Relaxed point defects in Mg3As2 (P-3m1)

Each is one defect in a periodic cell, named by the atoms that it adds and removes. Nearby atoms may have rearranged, and its site needn't be the most stable one. Unless it was free, the lattice is the bulk crystal's, which may come from another functional.

One interstitial H atom (As20HMg30, atomic moments summing to 0.5 μB), loosely relaxed in r2SCAN+rVV10:
51
Lattice="6.3761 -3.6813 6.7112 8.5015 0 -6.7112 4.2508 7.3625 6.7112" pbc="T T T"
Mg 10.607 -1.221 -2.494
Mg 8.398 2.513 -1.791
As 12.71 -2.459 -1.66
As 10.595 1.232 -1.647
As 6.273 1.169 -1.46
Mg 12.701 0.024 -0.116
Mg 12.705 7.251 -0.074
Mg 8.505 -0.143 0.017
Mg 4.202 -0.009 -0.027
Mg 10.725 3.771 0.035
As 14.951 -1.254 1.012
As 10.697 -1.242 1.549
As 4.216 2.494 1.535
As 8.524 2.471 1.458
As 6.39 -1.248 1.561
As 12.794 2.43 1.554
As 10.665 6.229 1.596
Mg 6.365 1.241 2.309
Mg 10.637 1.23 2.338
Mg 2.024 1.281 2.331
Mg 8.518 4.943 2.334
Mg 8.524 -2.462 2.392
Mg 12.766 4.908 2.379
Mg 12.962 -2.286 2.492
Mg 14.83 0.983 2.478
H 14.116 -0.79 3.194
Mg 4.22 2.474 4.231
Mg 8.485 2.468 4.208
Mg 16.947 2.46 4.242
Mg 6.375 -1.231 4.326
Mg 10.637 -1.234 4.271
Mg 12.765 2.465 4.288
Mg 6.367 6.101 4.292
Mg 10.618 6.146 4.286
As 6.357 1.27 5.03
As 8.521 -2.475 5.1
As 10.607 1.242 5.08
As 4.205 4.913 5.128
As 8.501 4.883 5.11
As 12.753 4.915 5.129
As 14.877 1.346 5.262
Mg 8.589 0.104 6.635
Mg 6.376 3.602 6.689
Mg 10.604 3.695 6.678
Mg 14.952 3.758 6.697
Mg 12.589 0.099 6.772
As 8.421 2.412 8.25
As 6.374 6.15 8.206
As 12.715 2.454 8.265
Mg 10.575 1.266 9.109
Mg 8.488 4.893 9.055

One interstitial H atom (As38HMg57, charge +1), relaxed in r2SCAN+rVV10:
96
Lattice="-2.1254 11.0438 -6.7112 8.5015 7.3625 6.7112 4.2508 0 -13.4224" pbc="T T T"
Mg 4.209 12.287 -17.708
Mg 4.237 9.798 -15.831
Mg 6.377 13.507 -15.832
As 4.251 4.911 -14.962
As 2.12 8.566 -14.971
As 4.284 12.245 -14.99
Mg 4.251 7.352 -13.417
Mg 6.378 11.032 -13.423
Mg 8.502 14.713 -13.42
Mg 2.127 10.851 -13.348
As 4.217 2.478 -12.046
As 2.127 6.118 -11.85
As 6.388 6.132 -11.857
As 8.494 9.813 -11.859
As 8.509 17.169 -11.852
As 0.002 9.805 -11.842
As 4.244 9.798 -11.848
As 6.376 13.496 -11.847
Mg 4.262 4.939 -10.978
Mg 2.12 8.564 -10.984
Mg 6.374 8.592 -11.011
Mg 4.234 12.268 -11.035
Mg 8.497 12.267 -11.015
Mg 10.624 15.936 -11.005
Mg 6.388 15.955 -10.987
H 3.919 2.723 -10.521
Mg 2.096 6.136 -9.103
Mg 6.406 6.149 -9.103
Mg -0.001 9.821 -9.105
Mg 4.235 9.817 -9.102
Mg 8.496 9.809 -9.11
Mg 6.352 13.497 -9.105
Mg 10.62 13.483 -9.106
Mg 8.505 17.149 -9.101
Mg 4.235 2.456 -8.31
As 8.519 4.918 -8.266
As 4.251 4.98 -8.264
As 2.11 8.59 -8.253
As 6.367 8.602 -8.266
As 10.627 8.585 -8.258
As 4.219 12.278 -8.285
As 8.481 12.273 -8.273
As 6.371 15.95 -8.253
Mg -0.016 7.364 -6.707
Mg 4.245 7.385 -6.708
Mg 8.51 7.373 -6.7
Mg 6.365 11.04 -6.709
Mg 2.11 11.055 -6.709
Mg 10.536 11.089 -6.739
Mg 4.234 14.717 -6.721
Mg 8.491 14.71 -6.704
Mg 1.944 3.775 -6.631
Mg 6.536 3.768 -6.64
As 4.232 2.446 -5.228
As -0.02 9.825 -5.151
As 4.243 9.814 -5.157
As 2.103 13.497 -5.15
As 6.367 13.481 -5.156
As 2.109 6.141 -5.143
As 6.392 6.141 -5.139
As 8.512 9.807 -5.144
Mg 2.102 1.228 -4.317
Mg -0.02 4.919 -4.274
Mg 4.248 4.91 -4.341
Mg 2.111 8.604 -4.315
Mg 6.37 8.601 -4.307
Mg 10.618 8.57 -4.266
Mg 4.231 12.268 -4.313
Mg 8.492 12.266 -4.306
Mg 6.369 15.939 -4.325
Mg -0.012 2.46 -2.397
Mg 4.228 2.451 -2.42
Mg 2.119 6.145 -2.414
Mg 6.385 6.143 -2.401
Mg 4.239 9.816 -2.407
Mg 8.475 9.826 -2.403
Mg 6.35 13.479 -2.412
As 4.253 4.913 -1.597
As 2.113 8.592 -1.561
As 6.359 8.595 -1.557
As 10.557 8.554 -1.557
As 4.232 12.27 -1.556
As 8.472 12.278 -1.556
As 6.368 15.933 -1.582
As 2.095 1.244 -1.524
Mg 2.241 3.789 -0.04
Mg 4.249 7.376 -0.006
Mg 8.481 7.359 0.003
Mg 6.353 11.041 0.007
Mg 6.341 18.228 -0.041
As 6.375 6.133 1.549
As 8.48 9.823 1.575
As 6.37 13.491 1.564
Mg 4.26 4.907 2.409
Mg 6.361 8.586 2.408
Mg 6.379 6.138 4.292

One interstitial H atom (As38HMg57, charge -1), relaxed in r2SCAN+rVV10:
96
Lattice="-2.1254 11.0438 -6.7112 8.5015 7.3625 6.7112 4.2508 0 -13.4224" pbc="T T T"
Mg 4.111 12.187 -17.701
H 2.157 11.061 -16.775
Mg 4.114 9.896 -15.859
Mg 6.359 13.488 -15.848
As 4.249 4.925 -15.003
As 2.119 8.545 -14.903
As 4.297 12.296 -14.895
Mg 4.245 7.364 -13.432
Mg 2.132 11.038 -13.389
Mg 6.368 11.05 -13.426
Mg 8.497 14.732 -13.419
As 4.254 2.499 -11.947
As 6.371 6.14 -11.867
As 8.499 9.82 -11.87
As 8.462 17.159 -11.939
As 2.128 6.119 -11.845
As 0.01 9.811 -11.844
As 4.258 9.817 -11.838
As 6.389 13.503 -11.832
Mg 4.251 4.888 -11.006
Mg 2.134 8.573 -11.013
Mg 6.377 8.587 -11.014
Mg 4.262 12.277 -11.008
Mg 8.516 12.284 -11.02
Mg 6.393 15.963 -10.997
Mg 10.627 16.105 -10.994
Mg 4.255 2.289 -9.144
Mg 2.139 6.111 -9.106
Mg 6.36 6.121 -9.113
Mg 0.01 9.81 -9.109
Mg 4.254 9.817 -9.102
Mg 8.499 9.818 -9.119
Mg 6.388 13.517 -9.094
Mg 10.627 13.516 -9.129
Mg 8.631 17.256 -9.142
As 4.252 4.843 -8.287
As 8.49 4.904 -8.298
As 2.138 8.574 -8.28
As 6.377 8.586 -8.264
As 10.62 8.589 -8.296
As 4.254 12.278 -8.258
As 8.507 12.265 -8.266
As 6.423 15.987 -8.277
Mg 2.132 3.674 -6.715
Mg 6.381 3.673 -6.714
Mg 4.249 7.336 -6.713
Mg -0.004 7.368 -6.71
Mg 8.51 7.356 -6.708
Mg 2.115 11.041 -6.701
Mg 6.397 11.03 -6.695
Mg 10.632 11.044 -6.705
Mg 4.249 14.724 -6.711
Mg 8.513 14.733 -6.713
As 2.137 6.131 -5.154
As 0.045 9.785 -5.238
As 4.26 9.81 -5.15
As 6.379 13.492 -5.157
As 4.256 2.45 -5.129
As 6.379 6.124 -5.147
As 8.551 9.783 -5.131
As 2.074 13.461 -5.143
Mg 2.115 1.232 -4.313
Mg -0.012 4.931 -4.318
Mg 4.253 4.907 -4.299
Mg 10.755 8.52 -4.278
Mg 2.116 8.598 -4.302
Mg 6.388 8.59 -4.311
Mg 4.234 12.276 -4.322
Mg 8.503 12.253 -4.311
Mg 6.376 15.955 -4.316
Mg -0.009 2.47 -2.41
Mg 4.249 2.451 -2.396
Mg 6.39 6.13 -2.39
Mg 2.124 6.155 -2.401
Mg 4.236 9.816 -2.401
Mg 8.508 9.809 -2.409
Mg 6.373 13.499 -2.413
As 2.115 1.231 -1.58
As 4.247 4.914 -1.555
As 2.071 8.625 -1.582
As 6.364 8.596 -1.562
As 4.248 12.281 -1.565
As 8.49 12.275 -1.56
As 6.37 15.955 -1.583
As 10.582 8.618 -1.48
Mg 2.113 3.672 0.001
Mg 4.227 7.376 -0.017
Mg 8.51 7.364 -0.01
Mg 6.377 11.069 0
As 6.371 6.128 1.546
As 8.489 9.83 1.566
As 6.374 13.557 1.573
Mg 4.239 4.888 2.383
Mg 6.372 8.589 2.39
Mg 6.365 6.129 4.295
Mg 8.492 7.371 6.679
